Relaxed structures: amorphous SiO2/HfO2 with an oxide layer of 75% Al and 25% Bi

Each slab has the added oxide between SiO2 below and HfO2 above. Learned potentials melted, quenched and relaxed it. DFT then relaxed only its middle, for up to 12 steps.

A slab (Al6Bi2Hf24O108Si24), relaxed in r2SCAN:
164
Lattice="10.5 0 0 0 10.5 0 0 0 29" pbc="T T F"
O 8.869 8.301 5.369
O 10.175 5.834 5.49
O 0.759 0.532 5.626
O 6.502 7.397 5.616
O 6.655 10.052 5.619
O 0.396 3.266 5.672
O 6.299 2.237 5.755
O 8.28 4 5.77
O 0.887 8.255 5.931
Si 7.415 8.677 6.013
Si 10.03 7.358 6.057
Si 9.808 4.388 6.164
O 5.803 4.938 6.168
Si 6.811 3.659 6.362
Si 0.844 1.93 6.477
Si 6.358 0.833 6.6
Si 0.954 9.727 6.612
Si 6.037 6.415 6.811
O 2.39 1.992 7.04
O 4.859 0.7 7.316
O 2.43 9.941 7.28
O 7.738 0.859 7.499
O 4.779 7.23 7.453
O 9.678 7.114 7.62
O 10.159 9.803 7.634
O 10.222 1.77 7.676
O 7.6 8.695 7.655
Si 3.263 0.778 7.75
O 9.866 4.404 7.779
O 6.827 3.411 7.958
O 7.197 6.24 7.97
Si 9.21 0.554 8.146
Si 8.287 7.394 8.388
O 2.878 5.903 8.52
O 4.265 3.652 8.777
Si 3.914 7.117 8.796
Si 10.392 3.511 9.008
O 1.511 3.646 8.984
Si 5.846 3.485 9.234
Si 2.902 4.429 9.228
O 2.982 8.344 9.225
O 3.165 0.928 9.393
O 9.048 0.37 9.712
O 6.042 2.054 9.917
O 8.659 7.46 9.93
O 4.727 6.727 10.149
O 9.504 3.124 10.171
O 6.259 4.599 10.336
O 0.672 8.515 10.434
Si 2.271 8.405 10.692
O 3.063 4.692 10.82
Si 9.776 7.963 11.043
Si 3.157 0.749 11.054
Si 8.791 0.334 11.318
Si 3.822 6.015 11.352
O 2.908 9.677 11.389
Si 6.04 1.718 11.497
O 7.271 0.707 11.7
O 4.604 1.044 11.729
O 2.686 7.144 11.669
O 8.851 9.188 11.659
O 2.03 1.491 11.903
Si 6.28 4.652 11.981
O 10.064 6.818 12.074
O 9.845 1.014 12.241
O 6.188 3.076 12.409
O 4.913 5.536 12.438
Bi 6.898 7.85 12.446
O 7.435 5.551 12.617
Al 0.857 0.826 13.025
O 6.111 9.54 13.572
O 1.001 9.666 13.709
O 0.521 4.358 13.813
Bi 9.625 5.955 13.959
O 8.063 8.004 14.101
O 3.794 8.406 14.31
Al 2.039 8.433 14.47
O 0.6 1.412 14.739
Si 4.93 9.481 14.705
O 0.984 7.066 14.95
O 4.391 0.451 15.027
Al 7.647 9.527 14.976
O 7.561 0.781 15.061
Hf 0.762 3.366 15.406
Al 0.471 10.304 15.507
O 8.904 3.069 15.647
Al 4.321 2.008 15.717
O 2.764 2.817 15.688
O 5.996 2.825 15.747
Si 7.552 2.176 15.791
O 9.361 9.498 15.818
O 6.024 8.963 15.917
O 1.964 9.395 15.969
O 1.872 4.973 16.631
O 9.952 5.21 16.554
Al 0.811 6.345 16.593
O 4.282 2.101 17.539
O 7.612 2.228 17.509
O 0.495 0.028 17.56
O 0.59 2.832 17.616
O 4.353 4.719 17.634
O 7.373 4.824 17.614
O 0.485 7.738 17.696
Hf 2.61 3.565 17.822
Hf 9.216 3.789 17.805
Hf 9.404 9.055 17.812
O 4.18 9.833 17.84
O 7.587 10.158 17.751
Hf 2.241 8.985 17.895
Hf 5.888 3.48 17.977
Hf 6.028 8.872 17.997
O 3.097 7.284 18.144
O 8.005 7.666 18.136
O 5.713 7.236 19.083
Hf 4.143 0.844 19.22
Hf 0.577 1.198 19.22
Hf 4.065 5.972 19.204
Hf 7.503 6.048 19.211
Hf 7.657 0.979 19.267
O 2.433 2.015 19.273
O 9.311 2.185 19.359
O 5.894 2.062 19.451
O 9.163 4.904 19.517
O 2.545 4.687 19.577
O 2.264 10.038 19.637
O 9.412 10.075 19.627
O 5.875 4.747 19.697
O 5.918 10.045 19.691
O 0.602 0.731 21.32
O 4.105 0.726 21.319
O 7.61 0.729 21.323
O 0.605 5.981 21.332
O 4.107 5.976 21.328
O 7.613 5.979 21.327
O 4.105 3.45 21.517
O 0.608 3.454 21.527
O 7.61 3.453 21.522
O 0.609 8.701 21.519
O 4.11 8.699 21.514
O 7.613 8.701 21.517
Hf 2.358 4.568 21.815
Hf 5.857 4.567 21.808
Hf 9.359 4.57 21.816
Hf 2.36 9.816 21.799
Hf 5.861 9.817 21.802
Hf 9.361 9.82 21.805
Hf 0.607 1.978 22.91
Hf 4.106 1.978 22.905
Hf 7.607 1.981 22.909
Hf 0.61 7.234 22.914
Hf 4.111 7.232 22.909
Hf 7.612 7.233 22.91
O 2.355 0.685 23.27
O 5.857 0.685 23.275
O 9.357 0.688 23.28
O 2.359 3.127 23.342
O 5.854 3.127 23.332
O 9.357 3.129 23.342
O 2.36 5.939 23.286
O 5.862 5.937 23.28
O 9.359 5.94 23.29
O 2.363 8.382 23.333
O 5.861 8.379 23.331
O 9.361 8.384 23.337

A slab (Al6Bi2Hf24O108Si24), relaxed in r2SCAN:
164
Lattice="10.5 0 0 0 10.5 0 0 0 29" pbc="T T F"
O 4.819 0.511 5.401
O 2.461 5.691 5.565
O 5.513 8.206 5.553
O 10.147 10.12 5.641
O 2.208 0.648 5.729
O 5.112 5.533 5.742
O 7.657 6.452 5.706
O 1.726 8.403 5.668
O 7.354 10.024 5.669
O 3.628 3.132 5.755
O 10.402 6.494 5.935
Si 5.764 9.775 5.996
Si 3.611 1.467 6.078
Si 6.106 6.777 6.145
Si 1.202 9.896 6.148
Si 3.704 4.766 6.168
Si 1.471 6.856 6.203
Si 8.765 9.824 6.486
Si 8.962 6.721 6.677
O 8.879 8.307 7.082
O 5.441 9.821 7.603
O 8.666 0.412 7.675
O 3.866 1.414 7.678
O 8.414 3.063 7.823
O 3.632 4.993 7.788
O 1.766 6.825 7.812
O 6.324 6.992 7.75
O 1.096 9.805 7.752
O 8.94 5.704 7.957
Si 5.03 0.634 8.495
O 6.371 1.542 8.545
Si 7.987 1.631 8.472
Si 3.048 6.274 8.633
Si 8.961 4.293 8.753
O 4.09 7.516 8.831
Si 5.591 7.892 8.845
O 0.435 1.484 8.972
O 0.04 3.918 9.114
Si 0.725 10.412 9.22
Si 0.946 2.773 9.831
O 4.475 0.388 9.964
O 8.39 1.412 10.02
O 2.558 2.381 9.993
O 9.953 9.805 10.018
O 8.016 4.457 10.05
O 2.887 5.676 10.064
O 6.148 8.379 10.192
O 2.006 10.297 10.206
Si 3.059 0.956 10.633
Si 8.928 0.184 10.972
O 0.548 2.933 11.362
O 0.977 6.078 11.625
O 7.804 9.779 11.604
Si 7.971 4.689 11.678
O 8.759 6.096 11.948
Al 6.424 8.864 11.895
Bi 3.019 6.176 12.136
O 3.318 0.924 12.222
O 9.657 0.937 12.195
O 3.854 4.247 12.285
O 6.46 4.681 12.251
O 8.646 3.402 12.379
Si 9.963 2.499 12.463
O 5.542 2.178 12.595
Si 10.261 6.372 12.616
Si 5.257 3.793 12.945
O 6.018 7.647 13.077
O 5.318 9.915 13.095
Si 4.645 0.96 13.197
O 10.404 7.897 13.188
O 10.316 5.244 13.763
O 0.227 2.664 13.856
O 1.11 10.24 13.938
Si 5.317 8.518 14.268
Si 0.191 8.995 14.399
O 2.336 5.687 14.456
Al 1.234 1.388 14.632
O 5.168 3.87 14.57
Al 1.158 4.274 14.568
O 4.353 1.158 14.752
O 3.892 8.02 14.799
O 2.362 2.877 14.893
O 9.192 9.306 14.938
Al 4.047 2.784 15.416
Al 2.515 7.091 15.51
O 6.326 8.814 15.499
O 0.965 8.076 15.59
Bi 9.135 6.024 15.78
O 0.461 1.116 16.082
O 0.278 4.618 16.07
Al 8.025 9.204 16.171
O 4.6 2.824 17.137
O 7.936 7.763 17.225
O 7.825 5.233 17.275
O 2.423 6.788 17.303
O 5.181 6.398 17.525
O 7.313 10.228 17.458
O 9.889 9.751 17.637
O 4.747 9.922 17.628
O 7.073 2.741 17.701
O 10.182 6.405 17.687
O 1.948 9.881 17.75
O 9.851 2.814 17.823
O 1.866 2.868 17.754
Hf 5.986 4.507 17.828
Hf 5.886 8.244 17.818
Hf 0.548 1.07 17.957
Hf 5.849 1.144 17.97
Hf 0.706 8.223 17.954
Hf 0.502 4.408 18.058
O 4.386 4.572 19.148
Hf 3.391 6.411 19.088
Hf 8.521 6.428 19.076
Hf 8.448 2.844 19.207
Hf 3.201 2.896 19.171
Hf 8.542 9.819 19.193
Hf 3.299 9.913 19.171
O 4.388 1.247 19.337
O 4.421 8.124 19.321
O 9.546 1.043 19.469
O 9.552 4.672 19.485
O 7.049 8.143 19.546
O 9.683 8.087 19.483
O 7.018 1.061 19.636
O 6.997 4.678 19.585
O 1.898 4.767 19.553
O 1.901 8.047 19.593
O 1.893 1.128 19.651
O 2.981 2.881 21.263
O 8.233 2.881 21.281
O 2.976 6.379 21.263
O 8.228 6.385 21.28
O 2.982 9.894 21.264
O 8.237 9.891 21.282
O 0.451 2.881 21.468
O 5.707 2.883 21.473
O 0.448 6.38 21.464
O 5.703 6.385 21.467
O 0.454 9.883 21.469
O 5.708 9.886 21.473
Hf 1.568 1.133 21.75
Hf 1.564 4.631 21.747
Hf 1.563 8.132 21.746
Hf 6.822 1.134 21.767
Hf 6.818 4.634 21.763
Hf 6.818 8.134 21.764
Hf 4.228 2.882 22.854
Hf 9.485 2.879 22.864
Hf 4.226 6.383 22.852
Hf 9.482 6.379 22.863
Hf 4.23 9.886 22.852
Hf 9.487 9.881 22.864
O 2.937 1.138 23.225
O 8.191 1.133 23.243
O 2.933 4.634 23.22
O 8.187 4.632 23.237
O 2.934 8.135 23.215
O 8.188 8.134 23.237
O 0.134 1.13 23.284
O 5.377 1.133 23.286
O 0.13 4.63 23.282
O 5.373 4.636 23.281
O 0.13 8.127 23.279
O 5.373 8.133 23.283

A slab (Al6Bi2Hf24O108Si24), relaxed in r2SCAN:
164
Lattice="10.5 0 0 0 10.5 0 0 0 29" pbc="T T F"
O 3.032 5.545 5.381
O 1.016 7.548 5.415
O 3.666 2.724 5.458
O 10.329 9.98 5.606
O 8.821 7.913 5.682
O 4.324 0.111 5.842
O 6.169 8.656 5.806
O 1.853 0.997 5.989
O 6.963 6.157 6.046
O 3.54 8.05 6.043
O 9.912 2.078 6.102
Si 3.625 4.202 6.147
Si 2.386 6.914 6.063
Si 10.304 8.427 6.084
Si 3.38 1.358 6.309
Si 7.364 7.682 6.349
Si 0.332 0.782 6.425
Si 4.714 9.126 6.387
O 7.902 3.769 6.534
O 5.187 4.408 6.515
O 10.488 4.592 6.826
Si 6.7 4.818 6.892
Si 9.413 3.357 6.97
O 2.556 3.998 7.371
O 1.871 6.428 7.546
O 10.494 8.426 7.714
Si 1.29 4.928 7.782
O 3.558 1.579 7.916
O 7.48 7.823 7.949
O 0.295 0.471 8.028
O 4.841 9.188 7.988
O 9.469 2.91 8.53
O 6.757 5.049 8.503
Si 10.331 9.633 8.804
O 4.723 3.605 9.13
Si 4.144 2.092 9.319
O 0.768 4.636 9.289
O 8.789 9.655 9.26
O 4.449 6.274 9.365
Si 7.729 8.447 9.436
Si 5.452 4.983 9.473
Si 4.986 9.636 9.521
O 4.998 0.75 9.768
Si 10.165 3.546 9.809
O 6.398 9.095 10.056
O 0.73 9.595 10.191
O 3.846 8.748 10.267
Si 3.591 7.158 10.467
O 3.162 2.356 10.562
O 8.21 7.389 10.569
O 0.43 2.449 10.693
O 8.905 4.045 10.664
O 2.058 6.801 10.672
O 5.863 4.919 11.031
Si 1.174 9.966 11.732
O 2.664 0.185 11.888
O 4.191 6.736 11.974
Si 3.142 1.737 12.054
Si 8.199 7.107 12.189
Si 0.415 2.177 12.293
Si 8.734 4.168 12.273
Si 5.459 5.797 12.317
O 0.153 0.577 12.399
O 9.143 5.776 12.368
O 7.328 3.562 12.727
O 6.685 6.731 12.714
O 1.226 8.681 12.709
O 4.537 2.004 12.846
Bi 1.518 6.67 12.777
O 1.925 2.489 12.858
O 9.908 3.249 12.965
O 8.671 8.313 13.093
Al 5.834 3.089 13.411
O 4.975 4.747 13.518
O 8.19 5.445 14.611
O 8.392 0.291 14.652
Al 8.561 9.078 14.66
O 2.97 6.555 14.766
O 6.105 2.347 15.005
O 0.368 5.827 15.033
Al 4.275 5.386 15.135
Bi 4.377 1.031 15.588
Si 9.459 5.263 15.559
Al 7.397 1.196 15.65
Al 7.244 6.407 15.692
O 7.133 8.15 15.655
O 9.9 8.617 15.664
O 6.102 0.001 16.03
O 9.65 3.711 15.953
O 3.061 4.409 16.016
O 5.768 5.596 15.971
Al 1.81 5.834 16.015
O 8.806 6.25 16.84
O 7.708 1.774 17.304
O 1.517 7.215 17.277
O 4.557 2.178 17.384
Hf 6.204 8.898 17.383
O 1.119 4.783 17.541
Hf 10.027 8.612 17.542
O 4.212 10.077 17.479
O 1.208 2.189 17.588
O 4.573 7.593 17.558
O 8.192 9.55 17.724
O 1.178 9.823 17.681
Hf 10.02 3.382 17.847
Hf 2.832 3.48 17.937
O 8.09 4.196 18.012
Hf 2.864 8.6 18.044
Hf 6.306 3.365 18.071
O 4.62 4.584 18.103
O 6.727 7.177 18.669
Hf 8.106 0.597 19.061
Hf 1.07 0.779 19.118
Hf 8.266 5.91 19.057
Hf 4.873 6.229 19.127
O 9.924 7.177 19.069
Hf 4.546 0.804 19.157
O 9.737 1.853 19.15
Hf 1.176 6.06 19.173
O 2.898 1.924 19.374
O 6.281 1.976 19.447
O 6.226 9.907 19.363
O 2.942 7.166 19.471
O 2.614 4.586 19.615
O 10.019 4.657 19.568
O 2.88 9.898 19.64
O 9.891 9.936 19.58
O 6.434 4.815 19.67
O 1.117 0.582 21.247
O 4.625 0.584 21.242
O 1.114 5.83 21.247
O 4.623 5.829 21.244
O 8.119 5.829 21.247
O 8.127 0.579 21.251
O 1.118 3.305 21.436
O 4.621 3.308 21.436
O 8.118 3.301 21.436
O 1.122 8.557 21.439
O 4.626 8.559 21.427
O 8.128 8.554 21.439
Hf 2.868 4.426 21.729
Hf 6.372 4.426 21.73
Hf 9.867 4.424 21.729
Hf 2.875 9.677 21.725
Hf 6.378 9.677 21.725
Hf 9.875 9.677 21.736
Hf 1.12 1.841 22.828
Hf 4.622 1.842 22.826
Hf 8.12 1.84 22.832
Hf 1.119 7.091 22.828
Hf 4.622 7.094 22.82
Hf 8.121 7.089 22.829
O 2.876 0.553 23.193
O 6.372 0.553 23.195
O 9.875 0.552 23.208
O 2.87 5.805 23.193
O 6.372 5.803 23.199
O 9.869 5.8 23.199
O 2.869 2.994 23.256
O 6.37 2.994 23.26
O 9.868 2.992 23.257
O 2.875 8.244 23.25
O 6.37 8.245 23.251
O 9.872 8.242 23.264

A slab (Al6Bi2Hf24O108Si24), relaxed in r2SCAN:
164
Lattice="10.5 0 0 0 10.5 0 0 0 29" pbc="T T F"
O 9.397 2.346 5.372
O 0.727 4.237 5.406
O 8.346 4.826 5.379
O 1.41 1.772 5.842
Si 9.644 3.925 5.774
O 10.32 10.194 5.863
O 3.377 3.662 6.049
O 6.551 6.678 5.986
Si 10.37 1.303 6.158
Si 1.814 3.294 6.252
O 2.364 9.515 6.367
Si 7.235 5.285 6.496
O 6.019 4.172 6.641
O 4.699 8.564 6.591
Si 0.819 9.331 6.818
O 4.219 6.012 6.91
Si 4.443 4.417 7.033
Si 5.361 7.169 6.978
O 0.429 7.787 7.146
O 9.6 4.135 7.361
Si 3.451 9.07 7.495
O 9.992 1.498 7.74
O 1.483 3.366 7.85
O 7.773 5.666 8.005
O 2.749 7.837 8.333
O 0.869 9.965 8.318
Si 0.24 4.218 8.479
Si 1.226 7.245 8.495
O 5.928 7.349 8.505
O 4.053 10.207 8.498
O 4.112 3.984 8.558
O 0.948 5.666 8.591
Si 10.428 0.563 8.993
Si 7.226 6.684 9.177
O 8.372 7.75 9.579
O 9.278 10.168 9.626
O 5.962 0.908 9.822
O 9.973 3.72 9.805
Si 4.455 0.302 9.931
O 0.772 7.826 9.912
Si 3.608 4.333 10.049
O 0.694 1.401 10.12
O 3.328 1.399 10.259
O 2.172 3.64 10.435
O 3.418 5.901 10.481
O 6.677 6.128 10.594
Si 8.752 8.971 10.572
Si 1.987 2.076 10.798
O 8.249 1.771 10.853
Si 7.008 0.766 11.068
Si 9.129 3.135 11.068
O 4.716 3.7 11.058
O 7.486 9.71 11.252
O 4.478 9.852 11.262
O 8.007 4.195 11.415
Si 0.866 8.182 11.47
O 9.78 8.493 11.754
O 1.669 9.498 11.871
Si 7.257 5.479 11.957
Si 3.172 6.351 12.046
O 1.671 6.957 12.22
O 10.069 2.977 12.328
O 6.119 0.99 12.439
O 1.832 1.827 12.413
Si 4.691 4.08 12.63
O 4.393 7.269 12.579
Si 4.954 10.363 12.752
O 6.064 4.885 12.921
O 3.35 4.978 12.929
O 8.168 6.362 12.912
Al 1.972 0.161 13.065
O 3.627 0.264 13.638
Al 0.399 2.282 13.634
O 4.624 2.804 13.572
O 5.67 9.226 13.634
Si 5.052 7.771 14.006
O 0.522 0.474 14.115
Al 7.965 6.852 14.572
O 6.227 6.986 14.747
O 9.565 2.73 14.931
O 1.551 3.013 14.969
O 3.77 7.847 14.978
O 9.076 8.118 15.028
Bi 7.521 3.537 15.094
Bi 3.69 2.557 15.359
Hf 9.966 9.723 15.504
O 8.354 5.423 15.675
O 5.066 4.198 15.915
O 1.423 9.21 16.134
Al 0.253 2.857 16.17
O 8.58 0.303 16.268
Al 2.818 8.163 16.294
O 7.544 3.44 17.241
O 0.475 1.619 17.383
O 10.398 4.074 17.408
O 2.952 6.674 17.397
O 6.139 8.825 17.535
O 3.001 4.053 17.614
Hf 4.82 5.208 17.557
O 3.339 1.177 17.744
O 3.376 9.183 17.652
Hf 8.55 5.268 17.826
O 6.669 6.075 17.793
O 10.278 6.594 17.797
O 10.11 9.647 17.807
O 6.739 0.905 17.967
Hf 1.572 10.41 17.965
Al 8.369 10.494 18.004
Hf 1.441 5.299 18.136
Hf 5.037 10.337 18.238
O 5.167 3.701 18.869
Hf 6.915 2.576 19.056
Hf 6.604 7.731 19.099
Hf 3.284 2.624 19.168
Hf 10.316 2.613 19.183
Hf 10.027 8.056 19.189
O 8.209 9.057 19.154
Hf 3.25 7.848 19.291
O 8.727 1.231 19.422
O 8.628 3.841 19.382
O 1.462 8.96 19.373
O 1.454 3.799 19.521
O 4.786 6.45 19.51
O 8.467 6.571 19.589
O 1.506 1.22 19.654
O 4.96 1.34 19.714
O 1.637 6.465 19.71
O 4.926 9.044 19.749
O 3.244 2.404 21.293
O 6.744 2.406 21.294
O 10.238 2.408 21.295
O 3.243 7.656 21.305
O 6.745 7.658 21.306
O 10.236 7.659 21.307
O 3.246 5.13 21.497
O 6.747 5.131 21.498
O 10.246 5.132 21.501
O 3.245 10.377 21.49
O 6.746 10.378 21.493
O 10.245 10.379 21.493
Hf 1.495 0.993 21.776
Hf 4.997 0.992 21.776
Hf 8.495 0.996 21.779
Hf 1.496 6.245 21.79
Hf 4.998 6.244 21.79
Hf 8.495 6.248 21.793
Hf 3.246 3.655 22.879
Hf 6.747 3.655 22.881
Hf 10.246 3.656 22.882
Hf 3.246 8.911 22.885
Hf 6.746 8.91 22.888
Hf 10.245 8.912 22.889
O 1.495 2.362 23.247
O 4.995 2.361 23.248
O 8.494 2.363 23.253
O 1.499 4.803 23.313
O 4.996 4.802 23.312
O 8.497 4.804 23.314
O 1.493 7.616 23.26
O 4.995 7.615 23.262
O 8.493 7.616 23.268
O 1.497 10.058 23.307
O 4.994 10.058 23.308
O 8.496 10.059 23.31

A slab (Al6Bi2Hf24O108Si24), relaxed in r2SCAN:
164
Lattice="10.5 0 0 0 10.5 0 0 0 29" pbc="T T F"
O 9.19 0.723 5.286
O 6.332 1.3 5.266
O 3.861 0.31 5.429
O 1.359 10.039 5.512
O 3.289 8.157 5.692
O 3.444 5.372 5.845
Si 7.74 1.018 6.04
Si 4.929 1.329 6.119
Si 2.856 9.693 6.075
Si 10.483 0.13 6.157
O 4.402 2.863 6.199
Si 3.821 6.833 6.472
O 5.456 6.79 6.489
O 1.947 3.514 6.844
Si 3.469 4.04 6.795
O 7.414 4.981 6.758
O 7.447 10.14 6.822
O 8.003 7.577 6.855
O 0.426 1.409 7.027
O 7.867 2.301 7.026
O 9.841 3.925 6.993
O 9.927 9.384 7.031
Si 6.879 6.454 7.183
Si 0.567 2.962 7.419
Si 8.284 3.799 7.454
Si 8.409 9.022 7.46
O 5.157 0.792 7.653
O 3.045 9.826 7.705
O 3.082 6.84 7.95
O 3.98 4.497 8.3
O 5.314 8.679 8.473
Si 4.472 10.071 8.478
O 6.716 6.516 8.803
O 0.556 2.949 9.037
O 8.104 3.951 9.046
Si 3.486 5.825 9.139
O 8.279 9.181 9.052
Si 5.746 7.567 9.579
O 4.226 10.343 10.041
O 4.519 6.652 10.083
O 2.314 5.412 10.152
O 2.021 1.165 10.268
Si 0.884 2.291 10.468
Si 7.554 3.778 10.519
Si 8.064 8.777 10.63
O 7.633 2.159 10.736
O 6.001 4.151 10.775
O 6.492 8.357 10.77
Si 3.423 0.855 11.004
O 4.329 2.176 11.091
O 10.134 1.578 11.207
O 8.861 7.473 11.225
O 8.471 4.75 11.431
O 1.453 3.394 11.501
O 8.384 10.138 11.461
Si 8.614 1.236 11.623
Si 2.308 4.754 11.633
Si 5.005 3.429 11.826
O 3.803 4.448 12.203
Si 8.463 6.186 12.217
O 3.171 0.263 12.476
O 1.63 5.778 12.675
O 7.023 6.416 12.875
O 8.258 1.713 13.136
O 5.823 2.96 13.148
O 9.622 5.998 13.351
Si 6.864 1.997 13.942
Si 0.553 5.442 13.86
Bi 2.264 9.955 14.126
O 6.194 0.534 14.151
O 0.666 3.884 14.233
Al 6.575 7.449 14.186
O 5.086 8.545 14.248
O 7.885 8.52 14.413
Si 5.38 9.953 15.011
O 1.006 6.29 15.164
O 3.913 0.219 15.262
O 1.579 1.102 15.326
O 7.227 2.677 15.369
Al 1.093 2.839 15.517
Al 8.807 9.386 15.468
O 9.056 0.518 15.615
O 6.161 6.478 15.632
Bi 4.232 6.375 16.076
Al 8.585 2.009 16.215
O 2.749 3.115 16.278
Al 0.956 7.534 16.299
O 2.505 8.393 16.303
O 10.018 8.527 16.372
O 6.087 9.616 16.435
O 10.083 2.934 16.522
Al 2.949 1.222 16.581
O 3.78 0.052 17.784
O 4.638 4.957 17.857
O 1.768 1.784 18.025
O 8.004 2.206 17.966
O 4.602 7.646 18.001
O 4.668 2.408 18.135
O 8.041 4.743 18.122
O 0.997 7.259 18.073
O 8.183 9.997 18.101
O 1.063 4.525 18.227
O 8.052 7.513 18.152
Hf 6.477 8.815 18.201
Hf 2.881 3.568 18.334
Hf 2.781 8.875 18.341
O 1.028 9.834 18.273
Hf 6.314 3.627 18.435
Hf 9.736 3.664 18.42
Hf 9.793 8.813 18.511
O 6.16 10.341 19.533
Hf 8.053 0.904 19.597
Hf 4.446 0.982 19.602
Hf 8.038 6.188 19.649
Hf 4.586 6.284 19.631
Hf 1.134 0.826 19.682
Hf 1.104 6.058 19.683
O 2.934 5.079 19.805
O 9.869 2.329 19.931
O 6.248 5.049 19.868
O 9.79 5.095 19.918
O 2.837 7.587 20.023
O 2.857 10.252 20.045
O 9.781 10.325 19.962
O 2.872 2.401 20.12
O 6.426 2.377 20.058
O 6.295 7.607 20.052
O 9.84 7.575 20.111
O 1.09 1.221 21.743
O 4.587 1.222 21.745
O 8.089 1.221 21.744
O 1.091 6.472 21.747
O 4.588 6.471 21.748
O 8.086 6.473 21.748
O 1.087 3.743 21.936
O 4.588 3.744 21.941
O 8.088 3.744 21.939
O 1.088 8.993 21.938
O 4.591 8.996 21.937
O 8.087 8.993 21.942
Hf 2.837 2.625 22.229
Hf 6.338 2.626 22.229
Hf 9.838 2.625 22.228
Hf 2.839 7.876 22.231
Hf 6.337 7.874 22.234
Hf 9.838 7.875 22.233
Hf 1.088 5.209 23.326
Hf 4.587 5.209 23.329
Hf 8.088 5.209 23.327
Hf 1.089 10.46 23.325
Hf 4.59 10.46 23.326
Hf 8.089 10.459 23.327
O 2.837 1.249 23.701
O 6.339 1.244 23.696
O 9.838 1.245 23.697
O 2.838 6.5 23.704
O 6.335 6.495 23.704
O 9.838 6.496 23.701
O 2.835 4.058 23.755
O 6.339 4.054 23.758
O 9.838 4.056 23.756
O 2.839 9.309 23.754
O 6.337 9.303 23.763
O 9.839 9.306 23.759

A slab (Al6Bi2Hf24O108Si24), relaxed in r2SCAN:
164
Lattice="10.5 0 0 0 10.5 0 0 0 29" pbc="T T F"
O 3.067 4.83 5.407
O 5.625 4.54 5.527
O 4.667 7.1 5.476
O 2.52 8.545 5.603
O 5.421 1.825 5.788
O 1.335 2.779 5.817
Si 4.436 5.567 5.921
O 0.04 7.7 5.937
O 4.965 9.688 5.92
O 0.708 10.421 5.86
O 9.241 5.176 6.048
Si 4.02 8.399 6.212
O 3.071 0.876 6.309
O 7.597 3.036 6.286
Si 1.106 8.886 6.32
Si 1.522 1.25 6.423
Si 5.995 3.208 6.392
Si 2.011 4.146 6.449
Si 4.64 0.647 6.554
Si 10.241 6.297 6.715
O 1.077 5.396 6.903
Si 8.636 4.002 7.017
O 4.352 5.691 7.542
O 9.753 3.099 7.758
O 2.792 3.655 7.803
O 3.855 8.33 7.841
O 5.402 3.393 7.916
O 1.316 8.785 7.946
O 1.115 1.322 7.968
O 5.012 0.699 8.138
O 9.558 6.74 8.134
O 7.817 4.798 8.173
Si 4.153 4.334 8.401
Si 10.461 2.067 8.776
O 9.399 0.723 8.879
Si 2.661 8.774 8.864
Si 8.626 5.834 9.103
O 3.042 10.211 9.544
Si 4.486 0.513 9.664
O 3.922 5.061 9.864
O 2.543 7.525 9.926
O 9.716 5.027 10.023
O 7.502 6.412 10.127
O 4.574 2.004 10.342
Si 9.862 0.431 10.399
O 0.18 1.936 10.418
Si 3.633 6.518 10.641
O 5.351 10.059 10.642
O 4.972 7.474 10.727
O 6.459 4.006 10.757
O 0.297 9.652 10.85
O 8.529 0.228 11.302
Si 7.036 5.398 11.345
Si 5.431 2.874 11.461
Si 9.958 5.52 11.542
O 0.088 6.996 11.497
Si 5.29 8.783 11.643
Si 0.278 8.511 12.049
O 8.454 5.392 12.233
O 3.237 6.169 12.162
O 6.846 8.708 12.194
O 6.432 1.942 12.285
O 0.338 4.478 12.366
Si 8.114 9.659 12.433
O 4.428 3.61 12.454
O 6.04 5.816 12.55
O 9.37 8.752 12.86
O 4.326 8.91 12.933
O 1.472 8.677 13.077
Al 4.27 5.167 13.158
O 9.092 2.636 13.49
Al 7.51 1.911 13.577
O 7.851 0.121 13.73
Si 10.354 3.632 13.653
O 1.187 2.71 13.958
Al 2.949 8.654 13.967
O 3.665 1.898 14.636
O 3.044 4.561 14.643
Bi 7.1 6.026 14.556
O 5.023 5.871 14.707
Si 2.548 3.018 14.84
O 10.046 4.658 14.887
O 6.693 1.738 15.167
O 2.687 9.944 15.287
O 2.919 7.463 15.384
Bi 0.199 0.792 15.503
Al 4.039 0.58 15.701
Hf 7.265 10.31 15.658
O 7.297 4.166 15.84
O 7.161 8.071 15.848
O 5.317 9.812 15.762
Al 3.643 5.879 15.853
O 9.172 9.668 16.029
O 1.926 2.771 16.354
O 9.59 2.255 16.454
Hf 9.297 4.18 16.664
Hf 2.055 8.682 16.918
Hf 6.543 2.674 17.058
O 0.3 7.356 17.089
O 4.554 1.462 17.195
Hf 5.455 8.229 17.174
O 2.748 5.317 17.29
O 4.901 6.333 17.254
Hf 8.864 8.054 17.255
O 1.064 10.469 17.281
O 7.381 0.843 17.443
O 8.316 6.065 17.441
Al 1.869 3.852 17.699
O 3.76 8.965 17.793
O 0.317 4.614 18.026
O 7.998 3.538 18.29
O 6.951 8.764 18.352
O 5.368 3.591 18.493
O 9.364 9.156 18.834
O 2.922 3.464 19.048
Hf 4.174 5.225 18.971
Hf 0.742 6.495 18.966
O 1.438 8.471 18.97
Hf 4.135 1.802 19.106
Hf 7.713 5.251 19.242
Hf 0.65 10.291 19.292
Hf 7.741 10.472 19.264
O 2.409 0.892 19.657
O 5.966 1.039 19.725
O 9.469 0.964 19.728
O 5.966 6.091 19.679
O 2.539 6.184 19.747
O 9.4 6.316 19.758
O 0.71 4.95 21.376
O 4.207 4.948 21.377
O 7.706 4.949 21.375
O 0.708 10.2 21.374
O 4.207 10.198 21.375
O 7.708 10.199 21.373
O 0.71 2.227 21.569
O 4.209 2.226 21.57
O 7.708 2.225 21.568
O 0.709 7.476 21.569
O 4.208 7.474 21.572
O 7.709 7.475 21.568
Hf 2.458 1.113 21.859
Hf 5.958 1.113 21.858
Hf 9.459 1.113 21.857
Hf 2.458 6.362 21.861
Hf 5.958 6.362 21.86
Hf 9.459 6.362 21.86
Hf 0.709 3.698 22.958
Hf 4.209 3.697 22.96
Hf 7.709 3.697 22.959
Hf 0.709 8.949 22.959
Hf 4.21 8.948 22.96
Hf 7.709 8.948 22.956
O 2.456 4.993 23.335
O 5.958 4.994 23.335
O 9.458 4.991 23.332
O 2.456 10.243 23.333
O 5.959 10.243 23.332
O 9.457 10.242 23.33
O 2.459 2.55 23.383
O 5.959 2.552 23.383
O 9.458 2.55 23.382
O 2.458 7.801 23.385
O 5.96 7.803 23.382
O 9.459 7.801 23.384
